Relaxed point defects in TeO3 (Im-3)

Each is one defect in a periodic cell, named by the atoms that it adds and removes. Nearby atoms may have rearranged, and its site needn't be the most stable one. Unless it was free, the lattice is the bulk crystal's, which may come from another functional.

One O vacancy (O47Te16, charge +2), loosely relaxed in r2SCAN:
63
Lattice="-7.2896 -7.2896 0 -7.2896 0 -7.2896 0 -7.2896 -7.2896" pbc="T T T"
O -9.6 -10.954 -13.079
Te -9.119 -9.124 -12.768
Te -12.51 -12.799 -12.715
O -8.676 -7.242 -12.377
O -5.91 -7.24 -12.381
O -10.946 -8.76 -12.323
O -13.114 -12.295 -10.99
O -8.674 -12.313 -10.939
O -13.129 -9.535 -10.948
O -8.718 -9.493 -10.949
O -5.865 -9.49 -10.95
O -10.928 -13.134 -9.513
O -10.933 -8.727 -9.546
O -8.679 -7.271 -9.479
O -5.899 -7.27 -9.481
Te -9.096 -12.738 -9.13
Te -12.757 -9.097 -9.12
Te -9.114 -9.102 -9.117
Te -5.467 -9.102 -9.118
Te -9.117 -5.461 -9.097
Te -5.462 -5.46 -9.097
O -12.332 -10.928 -8.759
O -9.558 -10.932 -8.768
O -7.29 -9.481 -8.69
O -7.289 -5.059 -8.73
O -7.29 -2.172 -8.691
O -7.289 -12.381 -8.607
O -12.364 -8.698 -7.287
O -9.5 -8.705 -7.284
O -5.084 -8.703 -7.285
O -2.22 -8.699 -7.287
O -2.079 -5.952 -7.258
O -12.491 -5.948 -7.26
O -9.508 -5.875 -7.271
O -5.07 -5.873 -7.272
O -7.292 -5.001 -5.979
O -9.4 -10.989 -5.931
O -5.187 -10.988 -5.933
O -7.292 -9.527 -5.892
O -7.292 -2.174 -5.922
O -4.984 -3.663 -5.791
Te -9.096 -9.089 -5.468
Te -5.488 -9.087 -5.469
Te -9.038 -5.458 -5.469
Te -5.545 -5.457 -5.47
Te -5.464 -1.833 -5.479
Te -2.07 -5.51 -5.425
O -8.615 -7.277 -5.123
O -5.969 -7.275 -5.124
O -3.638 -1.468 -5.033
O -10.803 -5.931 -4.947
O -3.78 -5.931 -4.95
O -1.465 -5.008 -3.7
O -1.455 -2.247 -3.658
O -5.906 -5.022 -3.65
O -3.647 -1.437 -2.256
O -8.687 -7.273 -2.204
O -5.891 -7.272 -2.204
O -3.651 -5.844 -2.227
Te -5.482 -5.448 -1.841
Te -1.824 -1.808 -1.83
O -5.02 -3.641 -1.482
O -2.246 -3.639 -1.467

One Te vacancy (O48Te15, charge -6), relaxed in r2SCAN:
63
Lattice="-7.2896 -7.2896 0 -7.2896 0 -7.2896 0 -7.2896 -7.2896" pbc="T T T"
O -9.531 -10.909 -13.113
Te -9.112 -9.112 -12.758
O -8.693 -7.314 -12.403
O -10.889 -13.156 -12.31
O -5.904 -7.334 -12.337
O -8.737 -9.553 -10.919
O -13.1 -9.533 -10.916
O -5.867 -5.037 -10.899
O -10.914 -8.73 -9.551
O -10.908 -13.107 -9.539
O -8.673 -7.311 -9.491
O -5.895 -7.326 -9.487
Te -5.504 -5.426 -9.217
Te -9.112 -12.756 -9.114
Te -12.756 -9.111 -9.115
Te -9.11 -9.109 -9.112
Te -5.467 -9.11 -9.114
Te -9.112 -5.466 -9.113
O -7.315 -12.403 -8.691
O -12.335 -10.889 -8.66
O -9.552 -10.913 -8.738
O -7.308 -9.495 -8.681
O -7.309 -2.202 -8.677
O -7.332 -5.15 -8.572
O -12.413 -8.688 -7.313
O -9.489 -8.675 -7.31
O -2.196 -8.67 -7.308
O -5.159 -8.554 -7.334
O -12.356 -5.894 -7.331
O -9.485 -5.889 -7.325
O -2.289 -5.885 -7.335
O -5.136 -5.822 -7.333
O -7.335 -12.358 -5.918
O -5.03 -10.889 -5.891
O -7.324 -9.485 -5.891
O -7.331 -2.283 -5.885
O -7.329 -5.136 -5.832
O -5.109 -3.606 -5.804
O -2.37 -3.602 -5.783
Te -5.425 -9.209 -5.511
Te -9.111 -9.111 -5.469
Te -5.467 -5.467 -5.47
Te -1.725 -5.43 -5.511
Te -9.21 -5.504 -5.426
Te -5.508 -1.723 -5.428
O -8.563 -7.331 -5.155
O -3.603 -8.649 -5.054
O -5.825 -7.326 -5.135
O -3.606 -5.796 -5.108
O -3.609 -1.448 -5.047
O -5.798 -5.11 -3.607
O -8.644 -5.048 -3.603
O -1.449 -5.044 -3.612
O -5.775 -2.378 -3.605
O -1.444 -2.259 -3.627
O -3.601 -5.783 -2.368
O -5.888 -7.332 -2.279
O -3.625 -1.437 -2.257
O -8.67 -7.309 -2.199
Te -1.824 -1.823 -1.825
Te -5.43 -5.505 -1.723
O -5.036 -3.606 -1.455
O -2.26 -3.622 -1.445

One Te vacancy (O48Te15, charge -5, atomic moments summing to 0.8 μB), loosely relaxed in r2SCAN:
63
Lattice="-7.2896 -7.2896 0 -7.2896 0 -7.2896 0 -7.2896 -7.2896" pbc="T T T"
O -12.325 -10.918 -13.155
O -9.526 -10.911 -13.123
Te -9.112 -9.111 -12.759
O -8.698 -7.312 -12.394
O -5.899 -7.304 -12.364
O -10.911 -13.121 -12.335
O -10.901 -8.674 -12.34
O -13.129 -12.352 -10.913
O -8.737 -9.551 -10.924
O -13.108 -9.541 -10.917
O -10.917 -8.734 -9.55
O -10.909 -13.115 -9.534
O -8.676 -7.309 -9.488
O -5.894 -7.323 -9.483
Te -5.497 -5.436 -9.203
Te -9.112 -12.756 -9.114
Te -12.756 -9.111 -9.114
Te -9.111 -9.111 -9.113
Te -5.467 -9.111 -9.114
Te -9.112 -5.466 -9.114
O -7.313 -12.397 -8.695
O -12.34 -10.896 -8.673
O -9.553 -10.916 -8.741
O -7.305 -9.496 -8.687
O -7.306 -2.199 -8.678
O -7.326 -5.144 -8.589
O -12.404 -8.68 -7.312
O -9.485 -8.678 -7.306
O -2.197 -8.671 -7.303
O -5.16 -8.581 -7.325
O -12.383 -5.869 -7.315
O -9.483 -5.887 -7.322
O -2.273 -5.885 -7.328
O -5.13 -5.833 -7.328
O -7.311 -12.391 -5.894
O -7.319 -9.488 -5.889
O -7.322 -2.258 -5.888
O -7.324 -5.13 -5.839
O -5.099 -3.608 -5.809
O -2.339 -3.61 -5.793
Te -5.433 -9.203 -5.502
Te -9.112 -9.111 -5.469
Te -5.467 -5.466 -5.469
Te -1.735 -5.44 -5.503
Te -9.198 -5.492 -5.436
Te -5.5 -1.729 -5.438
O -8.595 -7.322 -5.145
O -5.835 -7.325 -5.13
O -3.61 -5.802 -5.1
O -3.614 -1.444 -5.049
O -5.803 -5.099 -3.61
O -8.661 -5.048 -3.611
O -1.45 -5.046 -3.617
O -5.774 -2.351 -3.614
O -1.448 -2.254 -3.632
O -5.883 -7.326 -2.265
O -3.607 -5.789 -2.35
O -3.628 -1.437 -2.251
O -8.67 -7.306 -2.198
Te -1.823 -1.822 -1.824
Te -5.436 -5.496 -1.736
O -5.038 -3.609 -1.457
O -2.257 -3.624 -1.449

One interstitial O atom (O49Te16, charge -2), loosely relaxed in r2SCAN:
65
Lattice="-7.2896 -7.2896 0 -7.2896 0 -7.2896 0 -7.2896 -7.2896" pbc="T T T"
O -12.297 -10.893 -13.108
O -8.592 -7.263 -13.124
Te -12.773 -12.715 -12.753
Te -9.126 -9.102 -12.541
O -5.915 -7.246 -12.367
O -10.959 -13.077 -12.285
O -13.147 -12.275 -10.934
O -9.356 -10.24 -10.931
O -13.145 -9.514 -10.936
O -8.699 -8.041 -10.94
O -8.646 -5.367 -10.934
O -10.957 -13.071 -9.589
O -3.679 -8.699 -9.542
O -10.988 -8.614 -9.493
O -5.909 -7.249 -9.51
Te -9.126 -9.099 -9.332
Te -9.134 -12.703 -9.096
Te -12.779 -9.074 -9.113
Te -5.492 -9.083 -9.119
Te -9.107 -5.494 -9.082
Te -5.482 -5.427 -9.119
O -12.298 -10.891 -8.762
O -7.306 -9.535 -8.823
O -8.586 -7.264 -8.763
O -7.284 -12.386 -8.668
O -5.047 -10.909 -8.715
O -7.287 -4.974 -8.698
O -7.301 -2.18 -8.668
O -9.46 -10.902 -8.623
O -9.626 -8.926 -7.315
O -2.331 -8.918 -7.261
O -12.484 -8.629 -7.279
O -5.196 -8.63 -7.3
O -12.417 -5.883 -7.282
O -5.132 -5.886 -7.303
O -9.672 -5.655 -7.271
O -2.401 -5.633 -7.308
O -9.468 -3.624 -5.95
O -7.289 -12.257 -5.886
O -7.304 -9.47 -5.912
O -7.284 -5.091 -5.908
O -5.046 -3.624 -5.867
O -7.306 -2.251 -5.759
Te -9.149 -9.101 -5.519
Te -5.493 -9.075 -5.468
Te -1.819 -5.498 -5.499
Te -9.132 -5.42 -5.479
Te -5.468 -5.445 -5.471
O -2.306 -3.666 -5.518
Te -5.493 -1.795 -5.463
O -8.7 -7.264 -5.345
O -3.701 -8.615 -5.089
O -5.943 -7.254 -5.089
O -3.654 -5.857 -5.027
O -3.68 -1.414 -5.037
O -8.712 -9.31 -3.645
O -8.6 -5.345 -3.643
O -5.794 -4.978 -3.644
O -5.829 -2.233 -3.647
O -3.653 -5.85 -2.26
O -5.937 -7.257 -2.208
O -8.698 -7.263 -1.933
Te -5.469 -5.445 -1.821
Te -1.857 -1.807 -1.771
O -2.298 -3.66 -1.74

One interstitial O atom (O49Te16, charge -1, atomic moments summing to 0.9 μB), loosely relaxed in r2SCAN:
65
Lattice="-7.2896 -7.2896 0 -7.2896 0 -7.2896 0 -7.2896 -7.2896" pbc="T T T"
O -12.317 -10.899 -13.118
O -8.556 -7.244 -13.058
Te -12.788 -12.719 -12.753
Te -9.112 -9.083 -12.682
O -5.91 -7.254 -12.362
O -10.971 -13.069 -12.289
O -13.164 -12.281 -10.934
O -9.13 -10.153 -10.925
O -13.126 -9.518 -10.936
O -8.703 -8.158 -10.937
O -8.674 -5.419 -10.936
O -10.972 -13.068 -9.584
O -10.957 -8.66 -9.514
O -5.912 -7.257 -9.508
Te -9.115 -9.087 -9.19
Te -9.152 -12.712 -9.102
Te -12.772 -9.081 -9.109
Te -5.483 -9.084 -9.119
Te -9.123 -5.475 -9.078
Te -5.499 -5.431 -9.117
O -12.319 -10.897 -8.751
O -7.299 -9.529 -8.768
O -8.559 -7.246 -8.827
O -7.309 -12.395 -8.671
O -7.307 -4.966 -8.703
O -7.304 -2.155 -8.662
O -9.509 -10.903 -8.635
O -9.608 -8.855 -7.278
O -2.311 -8.846 -7.301
O -12.447 -8.638 -7.28
O -5.159 -8.639 -7.298
O -12.436 -5.885 -7.283
O -5.152 -5.888 -7.3
O -9.658 -5.712 -7.26
O -2.391 -5.696 -7.32
O -7.307 -12.251 -5.881
O -7.305 -9.444 -5.918
O -7.306 -5.102 -5.905
O -9.506 -3.618 -5.942
O -5.052 -3.628 -5.854
O -7.297 -2.242 -5.811
O -2.313 -3.654 -5.59
Te -9.138 -9.094 -5.485
Te -5.482 -9.08 -5.471
Te -1.834 -5.477 -5.506
Te -9.148 -5.425 -5.474
Te -5.48 -5.447 -5.471
Te -5.482 -1.796 -5.461
O -8.72 -7.258 -5.194
O -3.668 -8.659 -5.069
O -5.922 -7.263 -5.086
O -3.657 -5.856 -5.036
O -3.671 -1.421 -5.023
O -8.702 -9.42 -3.647
O -8.683 -5.158 -3.642
O -5.823 -4.997 -3.643
O -5.855 -2.229 -3.647
O -3.672 -1.419 -2.269
O -5.921 -7.266 -2.206
O -3.658 -5.851 -2.25
O -8.72 -7.26 -2.094
Te -5.483 -5.447 -1.82
Te -1.847 -1.803 -1.808
O -2.308 -3.649 -1.679
O -5.056 -3.624 -1.435

One interstitial Te atom (O48Te17, charge +6), loosely relaxed in r2SCAN:
65
Lattice="-7.2896 -7.2896 0 -7.2896 0 -7.2896 0 -7.2896 -7.2896" pbc="T T T"
O -9.619 -10.992 -13.16
O -12.282 -10.927 -13.117
Te -8.989 -9.279 -12.875
Te -12.7 -12.775 -12.747
O -5.979 -7.292 -12.469
O -10.899 -8.672 -12.287
O -8.855 -7.285 -12.25
O -13.144 -12.365 -10.934
O -8.751 -12.277 -10.933
O -13.107 -9.563 -10.938
O -8.9 -9.373 -10.939
Te -10.388 -7.31 -10.937
O -10.902 -8.678 -9.591
O -8.859 -7.299 -9.618
O -3.63 -5.928 -9.55
O -5.981 -7.295 -9.4
Te -9.132 -12.803 -9.142
Te -12.886 -9.156 -9.081
Te -5.412 -9.102 -9.123
Te -5.412 -5.484 -9.124
Te -8.991 -9.276 -8.995
Te -8.99 -5.305 -9.01
O -12.28 -10.921 -8.762
O -9.622 -10.986 -8.712
O -7.218 -9.567 -8.652
O -7.36 -12.348 -8.642
O -7.217 -5.026 -8.643
O -7.365 -2.237 -8.638
O -12.356 -8.693 -7.317
O -5.068 -8.691 -7.259
O -2.204 -8.655 -7.274
O -9.488 -8.644 -7.302
O -12.349 -5.896 -7.324
O -9.488 -5.924 -7.313
O -5.06 -5.895 -7.26
O -2.192 -5.935 -7.271
O -7.217 -12.318 -5.934
O -7.365 -9.529 -5.941
O -7.359 -5.062 -5.938
O -2.331 -3.598 -5.864
O -7.216 -2.278 -5.93
O -4.986 -3.665 -5.814
Te -1.701 -5.31 -5.567
Te -5.596 -9.158 -5.5
Te -5.588 -5.433 -5.495
Te -5.411 -1.813 -5.455
Te -9.134 -9.072 -5.434
Te -9.131 -5.516 -5.437
O -8.591 -7.293 -5.094
O -10.92 -8.658 -5.023
O -5.758 -7.293 -4.976
O -10.919 -5.926 -5.025
O -3.603 -5.907 -4.972
O -1.543 -5.168 -3.64
O -5.827 -5.026 -3.641
O -1.452 -2.301 -3.647
O -5.864 -2.219 -3.646
O -5.763 -7.297 -2.308
O -3.603 -5.915 -2.313
O -3.632 -1.371 -2.27
O -8.593 -7.293 -2.199
Te -1.845 -1.78 -1.858
Te -5.59 -5.431 -1.793
O -4.991 -3.66 -1.466
O -2.332 -3.593 -1.422

One interstitial Te atom (O48Te17, charge +4), loosely relaxed in r2SCAN:
65
Lattice="-7.2896 -7.2896 0 -7.2896 0 -7.2896 0 -7.2896 -7.2896" pbc="T T T"
O -9.551 -10.954 -13.158
O -12.309 -10.908 -13.169
Te -12.695 -12.674 -12.688
Te -9.185 -9.165 -12.707
O -5.932 -7.291 -12.575
O -8.651 -7.29 -12.541
O -10.92 -13.151 -12.321
O -10.965 -8.713 -12.314
O -8.721 -12.319 -10.955
O -13.16 -9.564 -10.975
O -13.158 -12.309 -10.911
O -8.721 -9.554 -10.927
O -10.961 -13.152 -9.564
O -10.918 -8.714 -9.559
O -8.669 -7.293 -9.527
O -5.924 -7.293 -9.539
Te -9.175 -12.707 -9.168
Te -12.692 -9.191 -9.202
Te -9.092 -9.099 -9.101
Te -5.489 -9.088 -9.092
Te -9.094 -5.483 -9.102
Te -5.487 -5.493 -9.095
O -7.285 -12.542 -8.659
O -12.315 -10.957 -8.714
O -9.557 -10.914 -8.728
O -7.288 -9.53 -8.668
O -7.288 -5.057 -8.668
O -7.283 -2.03 -8.653
O -9.531 -8.669 -7.295
O -5.051 -8.652 -7.295
O -2.043 -8.655 -7.293
O -12.567 -8.644 -7.292
Te -14.451 -7.331 -7.278
O -12.561 -5.937 -7.297
O -9.529 -5.909 -7.296
O -5.054 -5.923 -7.296
O -2.057 -5.921 -7.298
O -7.284 -12.543 -5.934
O -7.287 -9.524 -5.929
O -7.287 -5.052 -5.922
O -5.015 -3.673 -5.875
O -2.264 -3.626 -5.865
O -7.282 -2.022 -5.938
Te -9.089 -9.096 -5.492
Te -5.488 -9.086 -5.5
Te -9.092 -5.484 -5.489
Te -5.486 -5.494 -5.496
Te -1.887 -5.414 -5.423
Te -5.396 -1.906 -5.39
O -8.666 -7.289 -5.064
O -5.924 -7.289 -5.051
O -3.671 -5.864 -5.024
O -3.626 -1.418 -5.035
O -5.87 -5.02 -3.678
O -1.432 -2.266 -3.671
O -1.434 -5.031 -3.634
O -5.878 -2.269 -3.623
O -3.632 -5.865 -2.264
O -3.675 -1.428 -2.281
O -8.655 -7.293 -2.058
O -5.932 -7.294 -2.02
Te -5.409 -5.389 -1.902
Te -1.892 -1.872 -1.887
O -2.258 -3.659 -1.435
O -5.015 -3.617 -1.429

One interstitial Te atom (O48Te17, charge +5, atomic moments summing to 0.9 μB), loosely relaxed in r2SCAN:
65
Lattice="-7.2896 -7.2896 0 -7.2896 0 -7.2896 0 -7.2896 -7.2896" pbc="T T T"
O -12.29 -10.978 -13.159
Te -9.004 -9.23 -12.813
Te -12.716 -12.796 -12.746
O -5.995 -7.292 -12.426
O -10.925 -8.879 -12.282
O -9.003 -7.291 -12.244
O -13.101 -12.331 -10.936
O -8.752 -12.325 -10.935
O -13.136 -9.528 -10.937
O -8.719 -9.525 -10.936
Te -10.909 -7.293 -10.934
O -10.925 -8.871 -9.582
O -9.005 -7.295 -9.624
O -3.637 -8.654 -9.539
O -3.636 -5.933 -9.538
O -5.996 -7.293 -9.444
Te -9.135 -12.795 -9.127
Te -12.849 -9.221 -9.059
Te -9.005 -9.227 -9.056
Te -5.427 -9.079 -9.124
Te -5.427 -5.504 -9.127
Te -9.004 -5.355 -9.056
O -12.285 -10.974 -8.724
O -9.568 -10.977 -8.718
O -7.338 -12.363 -8.644
O -7.225 -9.516 -8.646
O -7.224 -5.065 -8.649
O -7.338 -2.218 -8.641
O -12.373 -8.671 -7.314
O -9.478 -8.667 -7.313
O -5.083 -8.666 -7.261
O -2.191 -8.664 -7.26
O -12.369 -5.918 -7.32
O -9.479 -5.921 -7.319
O -5.081 -5.914 -7.266
O -2.187 -5.919 -7.266
O -7.225 -12.359 -5.934
O -7.339 -9.513 -5.934
O -7.338 -5.078 -5.939
O -9.564 -3.693 -5.871
O -4.995 -3.612 -5.857
O -2.28 -3.609 -5.858
O -7.225 -2.231 -5.931
Te -5.559 -9.223 -5.521
Te -9.135 -9.08 -5.452
Te -9.134 -5.508 -5.455
Te -5.559 -5.365 -5.521
Te -1.714 -5.359 -5.523
Te -5.427 -1.791 -5.454
O -8.572 -7.292 -5.127
O -10.926 -8.653 -5.041
O -5.564 -7.29 -4.959
O -10.926 -5.932 -5.041
O -3.635 -5.717 -4.998
O -5.848 -5.058 -3.644
O -1.428 -5.062 -3.643
O -5.812 -2.254 -3.645
O -1.462 -2.26 -3.644
O -5.563 -7.295 -2.332
O -3.635 -5.704 -2.3
O -8.572 -7.293 -2.163
Te -5.559 -5.361 -1.77
Te -1.845 -1.788 -1.835
O -5 -3.606 -1.423
O -2.275 -3.603 -1.418

O in place of one Te atom (O49Te15, charge +2, atomic moments summing to 1.8 μB), loosely relaxed in r2SCAN:
64
Lattice="-7.2896 -7.2896 0 -7.2896 0 -7.2896 0 -7.2896 -7.2896" pbc="T T T"
O -12.215 -10.901 -13.163
O -9.501 -10.935 -13.124
Te -9.066 -9.088 -12.771
O -5.515 -7.211 -12.618
O -8.561 -7.239 -12.397
O -11.084 -13.132 -12.295
O -13.492 -12.393 -12.123
O -8.692 -9.512 -10.954
O -8.805 -12.299 -10.936
O -6.524 -4.797 -10.814
O -5.911 -7.263 -9.66
O -10.997 -13.113 -9.616
O -10.932 -8.766 -9.601
O -8.751 -7.256 -9.512
O -11.054 -5.946 -9.291
Te -12.747 -9.13 -9.166
Te -5.459 -9.086 -9.168
Te -9.169 -12.76 -9.106
Te -9.111 -9.102 -9.134
Te -9.164 -5.458 -9.055
Te -5.526 -5.484 -9.12
O -12.346 -10.97 -8.805
O -7.288 -12.351 -8.66
O -9.533 -10.932 -8.738
O -7.274 -9.458 -8.736
O -7.272 -2.209 -8.711
O -7.334 -5.166 -8.575
O -5.088 -8.61 -7.379
O -5.063 -5.969 -7.361
O -12.291 -8.766 -7.348
O -9.449 -8.677 -7.304
O -2.155 -8.674 -7.305
O -2.155 -5.911 -7.276
O -9.558 -5.903 -7.242
O -7.243 -9.466 -5.951
O -11.764 -6.573 -5.981
O -7.277 -5.096 -5.957
O -5.006 -3.744 -5.942
O -2.229 -3.673 -5.893
O -7.225 -2.105 -5.947
O -7.271 -12.141 -5.678
Te -5.48 -5.545 -5.578
Te -9.045 -9.141 -5.49
Te -5.386 -9.133 -5.541
Te -9.058 -5.457 -5.473
Te -5.379 -1.95 -5.541
Te -1.905 -5.479 -5.422
O -3.578 -8.638 -5.091
O -8.731 -7.281 -5.072
O -5.911 -7.319 -5.126
O -3.701 -5.902 -5.038
O -3.587 -1.582 -5.034
O -5.915 -5.015 -3.788
O -8.669 -9.54 -3.659
O -5.804 -9.492 -3.69
O -5.833 -2.233 -3.714
O -1.759 -4.973 -3.59
O -3.633 -1.478 -2.307
O -8.72 -7.272 -2.224
O -5.983 -7.254 -2.051
Te -5.559 -5.415 -2.035
Te -1.809 -1.827 -1.842
O -5.03 -3.676 -1.513
O -2.263 -3.639 -1.398

O in place of one Te atom (O49Te15, charge +4, atomic moments summing to 1.7 μB), loosely relaxed in r2SCAN:
64
Lattice="-7.2896 -7.2896 0 -7.2896 0 -7.2896 0 -7.2896 -7.2896" pbc="T T T"
O -11.715 -11.019 -13.42
O -12.009 -12.151 -12.928
Te -9.079 -9.088 -12.757
O -11.04 -12.936 -12.42
O -10.948 -8.818 -12.324
O -8.719 -7.283 -12.31
O -6.646 -5.931 -11.747
O -13.103 -9.678 -11.02
O -8.719 -9.559 -10.959
O -6.087 -5.001 -10.967
O -8.798 -12.314 -10.937
O -10.993 -13.158 -9.595
O -10.944 -8.793 -9.566
O -8.711 -7.304 -9.468
O -5.923 -7.32 -9.517
O -10.99 -5.96 -9.39
Te -12.762 -9.164 -9.167
Te -9.152 -12.784 -9.095
Te -5.469 -9.163 -9.14
Te -9.112 -9.14 -9.128
Te -9.162 -5.491 -9.078
Te -5.485 -5.559 -8.979
O -12.341 -11.012 -8.8
O -7.317 -12.428 -8.661
O -9.563 -10.961 -8.745
O -7.28 -9.532 -8.724
O -7.311 -5.141 -8.655
O -7.281 -2.252 -8.729
O -5.059 -8.752 -7.298
O -12.29 -8.729 -7.317
O -9.452 -8.696 -7.286
O -2.175 -8.68 -7.279
O -12.682 -6.117 -7.321
O -2.159 -5.931 -7.25
O -5.025 -6.032 -7.231
O -9.536 -5.898 -7.228
O -7.186 -5.077 -5.971
O -7.197 -1.934 -5.988
O -7.247 -9.555 -5.947
O -4.919 -3.775 -5.922
O -2.202 -3.673 -5.876
O -9.297 -3.632 -5.9
O -7.174 -12.545 -5.542
Te -9.091 -9.123 -5.479
Te -5.491 -9.017 -5.479
Te -8.951 -5.439 -5.481
Te -5.378 -2.029 -5.547
Te -5.441 -5.538 -5.447
Te -1.926 -5.493 -5.42
O -8.754 -7.273 -5.049
O -5.996 -7.29 -5.037
O -3.672 -1.413 -5.036
O -3.687 -5.947 -4.94
O -5.879 -4.994 -3.68
O -1.45 -2.252 -3.668
O -5.881 -2.175 -3.728
O -1.584 -5.005 -3.605
O -5.939 -7.359 -2.299
O -3.661 -1.482 -2.261
O -8.724 -7.304 -2.203
Te -5.53 -5.524 -1.903
Te -1.828 -1.844 -1.822
O -5.06 -3.716 -1.455
O -2.274 -3.661 -1.426

O in place of one Te atom (O49Te15, charge -2, atomic moments summing to 1.7 μB), loosely relaxed in r2SCAN:
64
Lattice="-7.2896 -7.2896 0 -7.2896 0 -7.2896 0 -7.2896 -7.2896" pbc="T T T"
O -9.553 -10.921 -13.095
Te -9.09 -9.129 -12.779
O -5.925 -7.336 -12.831
O -8.608 -7.282 -12.384
O -10.921 -13.135 -12.215
O -13.404 -12.5 -12.161
O -13.089 -9.517 -10.999
O -8.724 -9.533 -10.944
O -8.64 -12.332 -10.844
O -6.188 -4.743 -10.83
O -10.915 -8.791 -9.623
O -5.876 -7.28 -9.634
O -8.684 -7.31 -9.471
O -3.657 -5.875 -9.478
Te -12.745 -9.141 -9.187
Te -5.454 -9.13 -9.167
Te -9.103 -12.766 -9.079
Te -9.109 -9.127 -9.126
Te -5.487 -5.514 -9.065
Te -9.142 -5.5 -9.034
O -12.334 -10.982 -8.817
O -9.546 -10.938 -8.715
O -7.28 -9.503 -8.73
O -9.521 -3.652 -8.707
O -7.273 -2.235 -8.723
O -7.302 -12.448 -8.565
O -7.306 -5.185 -8.576
O -12.273 -8.867 -7.393
O -5.143 -8.529 -7.396
O -9.474 -8.699 -7.312
O -2.162 -8.675 -7.319
O -9.5 -5.91 -7.254
O -12.354 -5.915 -7.234
O -5.107 -5.875 -7.248
O -2.166 -5.908 -7.244
O -4.964 -10.828 -5.944
O -7.278 -9.432 -5.943
O -2.206 -3.663 -5.853
O -7.306 -2.316 -5.919
O -7.358 -5.12 -5.82
O -5.062 -3.671 -5.811
O -7.244 -12.07 -5.564
Te -5.409 -9.105 -5.558
Te -5.468 -1.811 -5.55
Te -9.086 -9.104 -5.477
Te -9.235 -5.5 -5.366
Te -5.542 -5.465 -5.407
Te -1.869 -5.483 -5.394
O -3.586 -8.583 -5.126
O -8.605 -7.327 -5.101
O -5.87 -7.303 -5.089
O -3.624 -1.525 -5.068
O -3.681 -5.804 -5.002
O -1.434 -2.292 -3.651
O -5.843 -2.212 -3.691
O -5.843 -5.069 -3.566
O -1.513 -5.068 -3.565
O -3.641 -5.847 -2.255
O -3.625 -1.49 -2.296
O -8.699 -7.309 -2.194
O -5.907 -7.335 -2.211
Te -1.809 -1.848 -1.837
Te -5.461 -5.523 -1.717
O -5.03 -3.643 -1.481

O in place of one Te atom (O49Te15, charge -4), loosely relaxed in r2SCAN:
64
Lattice="-7.2896 -7.2896 0 -7.2896 0 -7.2896 0 -7.2896 -7.2896" pbc="T T T"
O -9.606 -10.906 -13.122
Te -9.119 -9.124 -12.767
O -13.448 -11.984 -12.74
O -8.74 -7.287 -12.374
O -10.922 -13.127 -12.308
O -10.948 -8.781 -12.332
O -5.981 -7.318 -12.302
O -13.075 -9.622 -10.93
O -8.716 -9.536 -10.936
O -8.585 -5.062 -10.948
O -5.751 -5.03 -10.745
O -10.887 -8.763 -9.553
O -8.631 -7.322 -9.487
O -5.863 -7.347 -9.364
O -3.552 -5.883 -9.429
Te -9.038 -12.763 -9.121
Te -5.436 -9.151 -9.123
Te -12.72 -9.143 -9.092
Te -9.078 -9.124 -9.109
Te -9.045 -5.481 -9.104
Te -5.424 -5.462 -9.087
O -7.238 -12.405 -8.768
O -9.499 -10.935 -8.729
O -7.275 -9.511 -8.655
O -7.277 -2.239 -8.715
O -4.99 -3.608 -8.563
O -7.284 -5.181 -8.522
O -12.281 -5.928 -7.383
O -9.502 -8.702 -7.306
O -5.047 -8.745 -7.284
O -2.176 -8.656 -7.304
O -12.445 -8.64 -7.298
O -9.482 -5.897 -7.329
O -2.139 -5.885 -7.289
O -5.079 -5.874 -7.248
O -7.342 -12.349 -6.254
O -5.398 -11.05 -6.1
O -7.36 -9.484 -5.877
O -7.346 -2.285 -5.904
O -7.348 -5.098 -5.835
O -5.096 -3.58 -5.797
O -2.329 -3.62 -5.754
Te -9.161 -9.076 -5.456
Te -5.516 -9.108 -5.464
Te -1.814 -5.44 -5.463
Te -9.238 -5.497 -5.434
Te -5.51 -5.405 -5.446
Te -5.542 -1.691 -5.426
O -8.582 -7.315 -5.151
O -5.882 -7.283 -5.137
O -3.648 -5.82 -5.091
O -3.649 -1.427 -5.042
O -5.795 -5.099 -3.608
O -8.656 -5.043 -3.624
O -5.777 -2.371 -3.614
O -1.449 -2.25 -3.642
O -3.518 -5.769 -2.437
O -5.81 -7.371 -2.343
O -3.602 -1.447 -2.25
O -8.601 -7.318 -2.178
Te -5.357 -5.543 -1.776
Te -1.797 -1.827 -1.826
O -4.977 -3.643 -1.494
O -2.205 -3.641 -1.471
